Relaxed structures from a DFT study of 1,2,4-triazole adsorbed on β-Si3N4(0001) with 6.0 NH2 and 6.0 NH per nm²

They can include metastable forms and reference structures, such as a clean host or a free molecule. Learned potentials proposed many of the starting structures, and made any amorphous part.

A slab (C2H48N72Si45), relaxed in r2SCAN+rVV10 with the first 60 atoms held:
167
Lattice="13.1581 0 0 -6.5791 11.3953 0 0 0 30" pbc="T T F"
H 10.907 0.976 5
H 6.859 1.361 5
H 1.971 1.461 5
H 4.328 4.775 5
H 0.28 5.159 5
H 8.55 5.26 5
H -2.251 8.573 5
H 6.859 8.957 5
H 1.971 9.058 5
H 4.546 1.866 5.36
H -0.657 2.727 5.36
H 9.268 3.005 5.359
H -2.033 5.664 5.36
H 5.922 6.525 5.36
H 2.689 6.803 5.359
H 4.546 9.463 5.36
H -0.657 10.323 5.36
H -3.89 10.602 5.359
N 8.772 0 6.197
Si 10.487 0.212 6.197
Si 7.731 1.379 6.197
Si 1.52 2.207 6.197
N -0.203 2.392 6.197
N 4.609 2.426 6.197
N 8.752 2.779 6.197
N 2.193 3.798 6.197
Si 3.908 4.011 6.197
Si 1.152 5.177 6.197
Si 8.099 6.006 6.197
N -1.97 6.225 6.197
N 6.376 6.191 6.197
N 2.173 6.577 6.197
N -4.386 7.597 6.197
Si -2.672 7.809 6.197
Si 7.731 8.975 6.197
Si 1.52 9.804 6.197
N -0.203 9.989 6.197
N 4.609 10.023 6.197
N -4.406 10.375 6.197
N 4.386 0 7.649
N 10.985 1.02 7.649
N 1.97 1.372 7.649
N 6.782 1.406 7.649
Si 5.059 1.591 7.649
Si -1.152 2.42 7.649
Si 9.251 3.586 7.649
N -2.193 3.799 7.649
N 4.406 4.818 7.649
N 0.203 5.205 7.649
N 8.549 5.171 7.649
Si -1.52 5.389 7.649
Si 5.427 6.218 7.649
Si 2.672 7.384 7.649
N 4.386 7.597 7.649
N -2.173 8.617 7.649
N 1.97 8.969 7.649
N 6.782 9.003 7.649
Si 5.059 9.188 7.649
Si -1.152 10.017 7.649
Si -3.908 11.183 7.649
N 8.771 0.002 9.133
Si 10.494 0.2 9.104
Si 7.738 1.391 9.101
Si 1.506 2.208 9.101
N -0.218 2.389 9.094
N 4.616 2.412 9.096
N 8.759 2.792 9.093
N 2.194 3.799 9.131
Si 3.915 3.999 9.103
Si 1.16 5.19 9.102
Si 8.084 6.007 9.101
N -1.961 6.213 9.093
N 6.359 6.189 9.095
N 2.181 6.592 9.095
N 8.77 7.597 9.128
Si -2.667 7.797 9.101
Si 7.736 8.987 9.103
Si 1.507 9.805 9.105
N -0.219 9.991 9.096
N 4.616 10.009 9.096
N -4.401 10.39 9.095
Si 9.254 3.607 10.549
N 10.992 1 10.559
N 1.952 1.377 10.558
N 6.791 1.425 10.56
Si 5.069 1.585 10.556
Si -1.163 2.407 10.555
N -2.187 3.8 10.638
N 4.415 4.796 10.559
N 0.22 5.219 10.556
N 8.531 5.175 10.554
Si -1.499 5.386 10.552
Si 5.417 6.206 10.559
Si 2.667 7.403 10.558
N 4.386 7.595 10.649
N -2.173 8.599 10.553
N 1.954 8.977 10.562
N 6.793 9.02 10.558
Si 5.073 9.183 10.56
Si -1.168 10.002 10.553
Si -3.916 11.197 10.557
N -2.197 11.394 10.65
N -0.161 2.425 11.939
N 4.556 2.445 11.944
N 8.779 2.723 11.928
N -2.013 6.248 11.931
N 6.424 6.216 11.94
N 2.179 6.522 11.937
N -0.156 10.018 11.926
N 4.554 10.045 11.942
N -4.406 10.324 11.942
Si 10.476 0.225 12.024
Si 7.741 1.37 12.003
Si 1.532 2.213 12.016
Si 3.896 4.026 12.023
Si 1.145 5.164 12.021
Si 8.12 6.009 12.019
Si -2.68 7.817 12.019
Si 7.722 8.959 12.023
Si 1.536 9.804 12.033
N 8.768 0.004 12.183
N 2.192 3.798 12.184
N -4.386 7.599 12.174
H 4.119 1.817 12.619
H 9.543 2.667 12.601
H -0.498 3.109 12.617
H -2.421 5.617 12.621
H 2.932 6.484 12.624
H 6.088 6.897 12.621
H 4.141 9.418 12.632
H -3.646 10.277 12.62
H -0.58 10.533 12.688
N 10.91 1.126 13.434
N 2.076 1.374 13.436
H 6.129 2.252 13.408
N 4.342 4.92 13.429
N 0.145 5.093 13.428
N 8.691 5.181 13.422
N -2.235 8.697 13.427
N 6.727 8.885 13.431
N 2.069 8.978 13.448
H 1.722 0.43 13.535
N 6.781 1.472 13.474
H 1.77 8.015 13.522
H 11.888 1.341 13.561
H 8.401 4.224 13.559
H 5.314 5.153 13.563
H -0.52 5.841 13.565
H -1.256 8.803 13.649
H 6.048 9.619 13.572
H 7.425 1.66 14.24
H 10.499 0.77 14.287
H 1.904 1.909 14.279
H 3.901 4.628 14.289
H 0.643 4.887 14.283
H 8.656 5.712 14.28
H -2.762 8.482 14.262
H 7.215 8.662 14.287
H 1.831 9.473 14.301
H 5.9 0.334 14.522
N -1.078 11.068 15.225
H 3.441 0.169 15.335
C -2.333 10.927 15.666
N -0.289 10.114 15.77
C -1.142 9.448 16.535
N -2.419 9.906 16.507
H -0.828 8.606 17.132

A slab (C2H48N72Si45), relaxed in r2SCAN+rVV10 with the first 60 atoms held:
167
Lattice="13.1581 0 0 -6.5791 11.3953 0 0 0 30" pbc="T T F"
H 10.907 0.976 5
H 6.859 1.361 5
H 1.971 1.461 5
H 4.328 4.775 5
H 0.28 5.159 5
H 8.55 5.26 5
H -2.251 8.573 5
H 6.859 8.957 5
H 1.971 9.058 5
H 4.546 1.866 5.36
H -0.657 2.727 5.36
H 9.268 3.005 5.359
H -2.033 5.664 5.36
H 5.922 6.525 5.36
H 2.689 6.803 5.359
H 4.546 9.463 5.36
H -0.657 10.323 5.36
H -3.89 10.602 5.359
N 8.772 0 6.197
Si 10.487 0.212 6.197
Si 7.731 1.379 6.197
Si 1.52 2.207 6.197
N -0.203 2.392 6.197
N 4.609 2.426 6.197
N 8.752 2.779 6.197
N 2.193 3.798 6.197
Si 3.908 4.011 6.197
Si 1.152 5.177 6.197
Si 8.099 6.006 6.197
N -1.97 6.225 6.197
N 6.376 6.191 6.197
N 2.173 6.577 6.197
N -4.386 7.597 6.197
Si -2.672 7.809 6.197
Si 7.731 8.975 6.197
Si 1.52 9.804 6.197
N -0.203 9.989 6.197
N 4.609 10.023 6.197
N -4.406 10.375 6.197
N 4.386 0 7.649
N 10.985 1.02 7.649
N 1.97 1.372 7.649
N 6.782 1.406 7.649
Si 5.059 1.591 7.649
Si -1.152 2.42 7.649
Si 9.251 3.586 7.649
N -2.193 3.799 7.649
N 4.406 4.818 7.649
N 0.203 5.205 7.649
N 8.549 5.171 7.649
Si -1.52 5.389 7.649
Si 5.427 6.218 7.649
Si 2.672 7.384 7.649
N 4.386 7.597 7.649
N -2.173 8.617 7.649
N 1.97 8.969 7.649
N 6.782 9.003 7.649
Si 5.059 9.188 7.649
Si -1.152 10.017 7.649
Si -3.908 11.183 7.649
N 8.772 0.003 9.13
Si 10.493 0.203 9.102
Si 7.737 1.392 9.103
Si 1.505 2.207 9.101
N -0.22 2.39 9.095
N 4.62 2.414 9.097
N 8.759 2.793 9.095
N 2.193 3.796 9.122
Si 3.912 3.998 9.098
Si 1.157 5.183 9.103
Si 8.085 6.006 9.102
N -1.961 6.211 9.095
N 6.36 6.191 9.095
N 2.181 6.588 9.098
N -4.386 7.596 9.13
Si -2.664 7.796 9.102
Si 7.74 8.987 9.101
Si 1.507 9.809 9.101
N -0.218 9.989 9.095
N 4.617 10.011 9.095
N -4.397 10.389 9.095
N 4.405 4.806 10.55
N 10.991 1.002 10.557
N 1.952 1.377 10.555
N 6.796 1.419 10.56
Si 5.076 1.59 10.562
Si -1.163 2.411 10.558
Si 9.246 3.602 10.557
N -2.195 3.8 10.649
N 0.216 5.202 10.555
N 8.529 5.174 10.556
Si -1.5 5.385 10.557
Si 5.415 6.208 10.555
Si 2.667 7.405 10.551
N -2.169 8.601 10.556
N 1.963 8.984 10.556
N 6.796 9.015 10.555
Si 5.078 9.185 10.554
Si -1.166 10.006 10.555
Si -3.913 11.2 10.556
N 4.386 0.003 10.652
N 4.387 7.6 10.651
N -0.161 2.42 11.94
N 4.57 2.46 11.949
N 8.754 2.724 11.94
N 6.424 6.225 11.936
N -2.006 6.255 11.939
N 2.142 6.536 11.924
N -0.159 10.012 11.937
N 4.567 10.052 11.938
N -4.404 10.32 11.936
Si 10.482 0.231 12.022
Si 7.726 1.361 12.023
Si 1.534 2.208 12.02
Si 3.881 4.021 12.006
Si 1.13 5.161 12.034
Si 8.121 6.007 12.02
Si -2.678 7.824 12.022
Si 7.727 8.959 12.017
Si 1.533 9.812 12.015
N 2.187 3.803 12.156
N -4.384 7.596 12.182
N 2.2 11.394 12.186
H 4.132 1.83 12.623
H 9.511 2.682 12.621
H -0.497 3.096 12.626
H -2.4 5.623 12.634
H 6.099 6.914 12.614
H 4.208 9.412 12.642
H -3.651 10.281 12.622
H -0.499 10.686 12.623
H 2.562 6.898 12.768
N 10.919 1.127 13.431
N 6.726 1.281 13.43
N 2.098 1.376 13.419
N 8.674 5.175 13.427
N -2.25 8.73 13.428
N 6.724 8.89 13.429
H 1.788 0.422 13.537
N 4.435 4.759 13.494
H 5.439 4.917 13.456
N 0.183 5.095 13.459
N 2.038 8.968 13.456
H 11.894 1.344 13.575
H 6.041 2.011 13.565
H 8.377 4.22 13.564
H -0.497 5.814 13.647
H -1.277 8.949 13.577
H 6.1 9.669 13.579
H 4.024 5.67 13.675
H 1.448 8.199 13.746
H 2.163 9.596 14.24
H 10.47 0.835 14.287
H 7.214 1.061 14.286
H 1.983 1.905 14.274
H 0.657 4.76 14.293
H 8.63 5.708 14.285
H -2.7 8.434 14.283
H 7.234 8.673 14.275
H 3.75 3.919 14.896
N 3.216 3.471 15.682
N 1.904 3.751 15.852
C 3.586 2.521 16.55
H 4.587 2.123 16.596
C 1.564 2.939 16.845
H 0.56 2.918 17.239
N 2.565 2.156 17.311

A slab (C2H48N72Si45), relaxed in r2SCAN+rVV10 with the first 60 atoms held:
167
Lattice="13.1581 0 0 -6.5791 11.3953 0 0 0 30" pbc="T T F"
H 10.907 0.976 5
H 6.859 1.361 5
H 1.971 1.461 5
H 4.328 4.775 5
H 0.28 5.159 5
H 8.55 5.26 5
H -2.251 8.573 5
H 6.859 8.957 5
H 1.971 9.058 5
H 4.546 1.866 5.36
H -0.657 2.727 5.36
H 9.268 3.005 5.359
H -2.033 5.664 5.36
H 5.922 6.525 5.36
H 2.689 6.803 5.359
H 4.546 9.463 5.36
H -0.657 10.323 5.36
H -3.89 10.602 5.359
N 8.772 0 6.197
Si 10.487 0.212 6.197
Si 7.731 1.379 6.197
Si 1.52 2.207 6.197
N -0.203 2.392 6.197
N 4.609 2.426 6.197
N 8.752 2.779 6.197
N 2.193 3.798 6.197
Si 3.908 4.011 6.197
Si 1.152 5.177 6.197
Si 8.099 6.006 6.197
N -1.97 6.225 6.197
N 6.376 6.191 6.197
N 2.173 6.577 6.197
N -4.386 7.597 6.197
Si -2.672 7.809 6.197
Si 7.731 8.975 6.197
Si 1.52 9.804 6.197
N -0.203 9.989 6.197
N 4.609 10.023 6.197
N -4.406 10.375 6.197
N 4.386 0 7.649
N 10.985 1.02 7.649
N 1.97 1.372 7.649
N 6.782 1.406 7.649
Si 5.059 1.591 7.649
Si -1.152 2.42 7.649
Si 9.251 3.586 7.649
N -2.193 3.799 7.649
N 4.406 4.818 7.649
N 0.203 5.205 7.649
N 8.549 5.171 7.649
Si -1.52 5.389 7.649
Si 5.427 6.218 7.649
Si 2.672 7.384 7.649
N 4.386 7.597 7.649
N -2.173 8.617 7.649
N 1.97 8.969 7.649
N 6.782 9.003 7.649
Si 5.059 9.188 7.649
Si -1.152 10.017 7.649
Si -3.908 11.183 7.649
N 8.772 0.003 9.13
Si 10.493 0.202 9.102
Si 7.737 1.392 9.103
Si 1.505 2.207 9.101
N -0.22 2.39 9.095
N 4.62 2.414 9.097
N 8.759 2.793 9.095
N 2.194 3.796 9.122
Si 3.912 3.998 9.098
Si 1.157 5.183 9.103
Si 8.085 6.006 9.102
N -1.961 6.211 9.096
N 6.36 6.191 9.095
N 2.181 6.588 9.098
N -4.386 7.596 9.13
Si -2.664 7.796 9.102
Si 7.74 8.987 9.101
Si 1.507 9.809 9.101
N -0.218 9.989 9.095
N 4.617 10.011 9.095
N -4.397 10.389 9.094
N 10.991 1.002 10.557
N 1.952 1.377 10.554
N 6.796 1.419 10.56
Si 5.076 1.59 10.562
Si -1.163 2.411 10.557
Si 9.246 3.602 10.557
N -2.195 3.8 10.649
N 4.405 4.805 10.55
N 0.216 5.202 10.555
N 8.529 5.174 10.556
Si -1.5 5.385 10.558
Si 5.415 6.207 10.555
Si 2.667 7.405 10.551
N -2.169 8.6 10.556
N 1.963 8.984 10.556
N 6.796 9.015 10.555
Si 5.078 9.185 10.554
Si -1.166 10.006 10.555
Si -3.913 11.2 10.556
N 4.386 0.003 10.652
N 4.387 7.6 10.651
N -0.161 2.421 11.939
N 4.57 2.459 11.949
N 8.754 2.724 11.94
N 6.424 6.225 11.936
N -2.006 6.255 11.939
N 2.142 6.536 11.924
N -0.159 10.012 11.937
N 4.567 10.052 11.938
N -4.404 10.319 11.935
Si 10.483 0.23 12.022
Si 7.726 1.361 12.023
Si 1.534 2.208 12.019
Si 3.882 4.021 12.006
Si 1.13 5.161 12.034
Si 8.121 6.007 12.02
Si -2.678 7.824 12.022
Si 7.727 8.958 12.017
Si 1.533 9.812 12.015
N 2.187 3.802 12.156
N -4.383 7.595 12.182
N 2.2 11.394 12.186
H 4.131 1.83 12.623
H 9.511 2.682 12.621
H -0.497 3.096 12.625
H -2.399 5.623 12.634
H 6.1 6.914 12.614
H 4.207 9.412 12.641
H -3.651 10.28 12.621
H -0.499 10.686 12.623
H 2.565 6.895 12.767
N 10.92 1.127 13.431
N 6.726 1.282 13.43
N 2.096 1.373 13.417
N 8.674 5.175 13.427
N -2.25 8.73 13.428
N 6.725 8.889 13.428
H 1.787 0.418 13.53
N 4.436 4.759 13.494
H 5.439 4.922 13.453
N 0.184 5.094 13.46
N 2.039 8.968 13.456
H 11.895 1.343 13.575
H 6.042 2.012 13.563
H 8.376 4.22 13.565
H -0.495 5.813 13.649
H -1.277 8.949 13.578
H 6.099 9.669 13.578
H 4.02 5.665 13.681
H 1.45 8.197 13.745
H 2.161 9.595 14.241
H 10.472 0.834 14.287
H 7.215 1.065 14.287
H 1.976 1.898 14.273
H 0.66 4.759 14.294
H 8.631 5.707 14.284
H -2.701 8.435 14.283
H 7.234 8.673 14.275
H 3.762 3.906 14.892
N 3.229 3.441 15.669
N 1.92 3.729 15.853
H 4.584 2.038 16.52
C 3.588 2.452 16.495
C 1.573 2.882 16.813
N 2.565 2.068 17.244
H 0.569 2.856 17.209

A slab (C2H48N72Si45), relaxed in r2SCAN+rVV10 with the first 60 atoms held:
167
Lattice="13.1581 0 0 -6.5791 11.3953 0 0 0 30" pbc="T T F"
H 10.907 0.976 5
H 6.859 1.361 5
H 1.971 1.461 5
H 4.328 4.775 5
H 0.28 5.159 5
H 8.55 5.26 5
H -2.251 8.573 5
H 6.859 8.957 5
H 1.971 9.058 5
H 4.546 1.866 5.36
H -0.657 2.727 5.36
H 9.268 3.005 5.359
H -2.033 5.664 5.36
H 5.922 6.525 5.36
H 2.689 6.803 5.359
H 4.546 9.463 5.36
H -0.657 10.323 5.36
H -3.89 10.602 5.359
N 8.772 0 6.197
Si 10.487 0.212 6.197
Si 7.731 1.379 6.197
Si 1.52 2.207 6.197
N -0.203 2.392 6.197
N 4.609 2.426 6.197
N 8.752 2.779 6.197
N 2.193 3.798 6.197
Si 3.908 4.011 6.197
Si 1.152 5.177 6.197
Si 8.099 6.006 6.197
N -1.97 6.225 6.197
N 6.376 6.191 6.197
N 2.173 6.577 6.197
N -4.386 7.597 6.197
Si -2.672 7.809 6.197
Si 7.731 8.975 6.197
Si 1.52 9.804 6.197
N -0.203 9.989 6.197
N 4.609 10.023 6.197
N -4.406 10.375 6.197
N 4.386 0 7.649
N 10.985 1.02 7.649
N 1.97 1.372 7.649
N 6.782 1.406 7.649
Si 5.059 1.591 7.649
Si -1.152 2.42 7.649
Si 9.251 3.586 7.649
N -2.193 3.799 7.649
N 4.406 4.818 7.649
N 0.203 5.205 7.649
N 8.549 5.171 7.649
Si -1.52 5.389 7.649
Si 5.427 6.218 7.649
Si 2.672 7.384 7.649
N 4.386 7.597 7.649
N -2.173 8.617 7.649
N 1.97 8.969 7.649
N 6.782 9.003 7.649
Si 5.059 9.188 7.649
Si -1.152 10.017 7.649
Si -3.908 11.183 7.649
N 8.772 -0.001 9.129
Si 10.493 0.199 9.103
Si 7.739 1.39 9.101
Si 1.506 2.208 9.102
N -0.219 2.39 9.095
N 4.615 2.412 9.095
N 8.76 2.792 9.093
N 2.192 3.798 9.131
Si 3.914 3.999 9.103
Si 1.159 5.189 9.102
Si 8.084 6.006 9.102
N -1.961 6.213 9.094
N 6.36 6.19 9.095
N 2.181 6.59 9.095
N -4.386 7.598 9.133
Si -2.666 7.797 9.1
Si 7.736 8.987 9.103
Si 1.507 9.804 9.104
N -0.219 9.988 9.095
N 4.618 10.009 9.096
N -4.398 10.388 9.095
N 10.99 0.999 10.557
N 1.952 1.375 10.557
N 6.796 1.422 10.553
Si 5.078 1.589 10.556
Si -1.165 2.404 10.556
Si 9.247 3.602 10.553
N -2.192 3.796 10.642
N 4.41 4.8 10.557
N 0.217 5.219 10.557
N 8.533 5.176 10.556
Si -1.503 5.38 10.552
Si 5.414 6.206 10.557
Si 2.667 7.399 10.557
N 4.386 7.596 10.649
N -2.169 8.602 10.557
N 1.949 8.971 10.559
N 6.795 9.019 10.56
Si 5.073 9.184 10.56
Si -1.161 10.008 10.557
Si -3.91 11.199 10.554
N 4.386 0.001 10.652
N -0.159 2.421 11.937
N 4.559 2.454 11.934
N 8.758 2.727 11.932
N -2.024 6.241 11.933
N 6.422 6.218 11.937
N 2.179 6.518 11.937
N -0.164 10.018 11.943
N 4.557 10.047 11.942
N -4.403 10.318 11.936
Si 10.47 0.225 12.022
Si 7.726 1.368 12.018
Si 1.535 2.21 12.016
Si 3.897 4.026 12.023
Si 1.144 5.16 12.021
Si 8.114 6.003 12.022
Si -2.687 7.812 12.005
Si 7.72 8.957 12.024
Si 1.534 9.803 12.026
N 8.766 0 12.174
N 2.192 3.796 12.186
N -4.386 7.596 12.187
H 4.189 1.823 12.642
H 9.51 2.682 12.619
H -0.499 3.098 12.619
H -2.45 5.607 12.61
H 2.934 6.475 12.621
H 6.076 6.885 12.626
H 4.137 9.42 12.629
H -3.669 10.312 12.637
H -0.488 10.707 12.622
N 10.904 1.131 13.427
N 6.73 1.317 13.419
N 2.062 1.369 13.446
N 4.338 4.922 13.431
N 0.142 5.089 13.427
N 8.677 5.175 13.429
N 6.727 8.893 13.432
N 2.08 8.971 13.437
H 1.783 8.008 13.515
N -2.176 8.648 13.458
H -1.162 8.731 13.499
H 1.676 0.439 13.553
H 11.88 1.337 13.574
H 6.105 2.091 13.588
H 8.372 4.221 13.561
H 5.318 5.119 13.575
H -0.534 5.828 13.553
H 6.041 9.62 13.571
H 10.456 0.823 14.279
H 7.191 1.028 14.271
H 1.867 1.919 14.275
H 3.896 4.614 14.286
H 0.641 4.901 14.285
H 8.599 5.705 14.286
H -2.485 8.115 14.267
H 7.202 8.652 14.29
H 1.848 9.469 14.289
H -2.08 10.253 14.534
N -1.609 10.802 15.264
H 3.834 1.186 15.492
C 4.7 0.612 15.78
N -0.448 10.331 15.767
N 5.644 0.968 16.638
C -0.088 11.304 16.593
H 0.811 11.239 17.186
